Relaxed structures from a DFT study of CH2N adsorbed on Al-terminated γ-TiAl(110)

They can include metastable forms and reference structures, such as a clean host or a free molecule. Learned potentials proposed many of the starting structures, and made any amorphous part.

A slab (Al48CH2NTi36), relaxed in rev-vdW-DF2 with the first 48 atoms held:
88
Lattice="12.1905 0 0 -4.0635 11.2331 0 0 0 22.5" pbc="T T F"
Al 0 1.404 6
Al 4.064 1.404 6
Al 8.127 1.404 6
Al 0 4.212 6
Al 4.064 4.212 6
Al 8.127 4.212 6
Al 0 7.021 6
Al 4.064 7.021 6
Al 8.127 7.021 6
Al 0 9.829 6
Al 4.064 9.829 6
Al 8.127 9.829 6
Ti 2.032 0 7.404
Ti 6.095 0 7.404
Ti 10.159 0 7.404
Ti 2.032 2.808 7.404
Ti 6.095 2.808 7.404
Ti 10.159 2.808 7.404
Ti -2.032 5.617 7.404
Ti 2.032 5.617 7.404
Ti 6.095 5.617 7.404
Ti -2.032 8.425 7.404
Ti 2.032 8.425 7.404
Ti 6.095 8.425 7.404
Al 0 1.404 8.808
Al 4.064 1.404 8.808
Al 8.127 1.404 8.808
Al 0 4.212 8.808
Al 4.064 4.212 8.808
Al 8.127 4.212 8.808
Al 0 7.021 8.808
Al 4.064 7.021 8.808
Al 8.127 7.021 8.808
Al 0 9.829 8.808
Al 4.064 9.829 8.808
Al 8.127 9.829 8.808
Ti 2.032 0 10.212
Ti 6.095 0 10.212
Ti 10.159 0 10.212
Ti 2.032 2.808 10.212
Ti 6.095 2.808 10.212
Ti 10.159 2.808 10.212
Ti -2.032 5.617 10.212
Ti 2.032 5.617 10.212
Ti 6.095 5.617 10.212
Ti -2.032 8.425 10.212
Ti 2.032 8.425 10.212
Ti 6.095 8.425 10.212
Al -0.01 1.407 11.631
Al 4.067 1.402 11.642
Al -0.002 4.224 11.627
Al 4.061 4.208 11.636
Al 8.128 4.197 11.634
Al 0 7.028 11.638
Al 4.063 7.011 11.628
Al 8.123 7.023 11.624
Al 0 9.824 11.638
Al 4.065 9.842 11.635
Al 8.123 9.827 11.624
Al 8.13 1.404 11.651
Ti 6.118 5.597 13.028
Ti 10.13 5.628 13.025
Ti 2.073 8.429 13.044
Ti 6.073 8.424 13.015
Ti 2.019 0.003 13.076
Ti 6.083 0 13.085
Ti 10.2 0.01 13.066
Ti 2.014 2.806 13.078
Ti 6.085 2.798 13.084
Ti 10.201 2.808 13.065
Ti 2.031 5.608 13.064
Ti -2.056 8.439 13.059
Al -0.043 4.261 14.346
Al 8.077 9.794 14.346
Al 4.095 1.4 14.449
Al 8.162 1.404 14.378
Al 4.094 4.235 14.357
Al 8.138 4.199 14.357
Al -0.008 7.031 14.352
Al 4.079 7.015 14.36
Al 8.108 7.015 14.358
Al 0.028 9.793 14.355
Al 4.083 9.841 14.359
N 2.072 1.404 14.549
Al -0.224 1.409 14.703
C 1.431 1.403 15.872
H 1.646 0.494 16.455
H 1.647 2.312 16.456

A slab (Al48CH2NTi36), relaxed in rev-vdW-DF2 with the first 48 atoms held:
88
Lattice="12.1905 0 0 -4.0635 11.2331 0 0 0 22.5" pbc="T T F"
Al 0 1.404 6
Al 4.064 1.404 6
Al 8.127 1.404 6
Al 0 4.212 6
Al 4.064 4.212 6
Al 8.127 4.212 6
Al 0 7.021 6
Al 4.064 7.021 6
Al 8.127 7.021 6
Al 0 9.829 6
Al 4.064 9.829 6
Al 8.127 9.829 6
Ti 2.032 0 7.404
Ti 6.095 0 7.404
Ti 10.159 0 7.404
Ti 2.032 2.808 7.404
Ti 6.095 2.808 7.404
Ti 10.159 2.808 7.404
Ti -2.032 5.617 7.404
Ti 2.032 5.617 7.404
Ti 6.095 5.617 7.404
Ti -2.032 8.425 7.404
Ti 2.032 8.425 7.404
Ti 6.095 8.425 7.404
Al 0 1.404 8.808
Al 4.064 1.404 8.808
Al 8.127 1.404 8.808
Al 0 4.212 8.808
Al 4.064 4.212 8.808
Al 8.127 4.212 8.808
Al 0 7.021 8.808
Al 4.064 7.021 8.808
Al 8.127 7.021 8.808
Al 0 9.829 8.808
Al 4.064 9.829 8.808
Al 8.127 9.829 8.808
Ti 2.032 0 10.212
Ti 6.095 0 10.212
Ti 10.159 0 10.212
Ti 2.032 2.808 10.212
Ti 6.095 2.808 10.212
Ti 10.159 2.808 10.212
Ti -2.032 5.617 10.212
Ti 2.032 5.617 10.212
Ti 6.095 5.617 10.212
Ti -2.032 8.425 10.212
Ti 2.032 8.425 10.212
Ti 6.095 8.425 10.212
Al -0.002 1.421 11.632
Al 4.059 1.403 11.632
Al 8.12 1.39 11.627
Al 4.081 4.199 11.62
Al 8.129 4.22 11.631
Al 4.085 7.034 11.623
Al 8.135 7.003 11.641
Al 0.001 9.826 11.628
Al 4.063 9.821 11.636
Al 8.12 9.836 11.623
Al -0.015 4.238 11.677
Al -0.014 6.998 11.667
Ti 2.022 0.023 13.026
Ti 6.088 2.78 13.029
Ti 10.114 2.787 12.988
Ti 2.175 5.616 13.003
Ti -2.064 8.459 12.957
Ti 2.022 11.215 13.048
Ti 6.1 11.217 13.037
Ti 2.03 2.842 13.074
Ti 6.1 5.612 13.056
Ti 2.029 8.402 13.058
Ti 6.118 8.424 13.06
Ti 10.102 5.618 13.291
Al 8.055 4.143 14.342
Al -0.041 1.406 14.363
Al 4.058 1.397 14.36
Al 8.125 1.374 14.354
Al 0.067 4.147 14.435
Al 4.092 4.198 14.372
Al 4.088 7.031 14.37
Al 8.114 7.02 14.386
Al 0.121 7.106 14.405
Al -0.054 9.837 14.354
Al 4.066 9.819 14.357
Al 8.144 9.834 14.364
N -0.892 5.655 15.062
C 10.027 5.771 15.654
H 9.703 4.895 16.237
H -2.324 6.699 16.226

A slab (Al48CH2NTi36), relaxed in rev-vdW-DF2 with the first 48 atoms held:
88
Lattice="12.1905 0 0 -4.0635 11.2331 0 0 0 22.5" pbc="T T F"
Al 0 1.404 6
Al 4.064 1.404 6
Al 8.127 1.404 6
Al 0 4.212 6
Al 4.064 4.212 6
Al 8.127 4.212 6
Al 0 7.021 6
Al 4.064 7.021 6
Al 8.127 7.021 6
Al 0 9.829 6
Al 4.064 9.829 6
Al 8.127 9.829 6
Ti 2.032 0 7.404
Ti 6.095 0 7.404
Ti 10.159 0 7.404
Ti 2.032 2.808 7.404
Ti 6.095 2.808 7.404
Ti 10.159 2.808 7.404
Ti -2.032 5.617 7.404
Ti 2.032 5.617 7.404
Ti 6.095 5.617 7.404
Ti -2.032 8.425 7.404
Ti 2.032 8.425 7.404
Ti 6.095 8.425 7.404
Al 0 1.404 8.808
Al 4.064 1.404 8.808
Al 8.127 1.404 8.808
Al 0 4.212 8.808
Al 4.064 4.212 8.808
Al 8.127 4.212 8.808
Al 0 7.021 8.808
Al 4.064 7.021 8.808
Al 8.127 7.021 8.808
Al 0 9.829 8.808
Al 4.064 9.829 8.808
Al 8.127 9.829 8.808
Ti 2.032 0 10.212
Ti 6.095 0 10.212
Ti 10.159 0 10.212
Ti 2.032 2.808 10.212
Ti 6.095 2.808 10.212
Ti 10.159 2.808 10.212
Ti -2.032 5.617 10.212
Ti 2.032 5.617 10.212
Ti 6.095 5.617 10.212
Ti -2.032 8.425 10.212
Ti 2.032 8.425 10.212
Ti 6.095 8.425 10.212
Al -0.001 1.397 11.631
Al 4.046 1.418 11.62
Al 0.007 4.227 11.627
Al 4.068 4.214 11.632
Al 8.129 4.196 11.632
Al 0 7.028 11.636
Al 4.062 7.024 11.628
Al 8.134 7.013 11.623
Al -0.022 9.815 11.624
Al 8.119 9.847 11.641
Al 8.142 1.379 11.677
Al 4.078 9.852 11.668
Ti 5.952 0.001 13.005
Ti 2.039 2.837 13.029
Ti 10.203 2.83 12.988
Ti -2.037 5.633 13.037
Ti 2.042 5.635 13.048
Ti 6.104 5.593 13.025
Ti 6.128 8.39 12.957
Ti 2.028 0.005 13.055
Ti 6.097 2.775 13.075
Ti -2.055 8.426 13.06
Ti 2.035 8.448 13.059
Ti 6.152 11.231 13.291
Al 0.072 1.473 14.342
Al 4.035 1.418 14.372
Al 8.06 1.47 14.435
Al 0.002 4.243 14.354
Al 4.069 4.219 14.36
Al 8.168 4.211 14.363
Al -0.002 7.031 14.357
Al 4.117 7.012 14.354
Al 8.109 7.016 14.364
Al 3.943 9.744 14.406
Al -0.025 9.818 14.371
Al 8.139 9.829 14.385
N 4.957 11.195 15.062
C 6.229 11.08 15.653
H 10.616 0.723 16.235
H 6.391 10.153 16.226
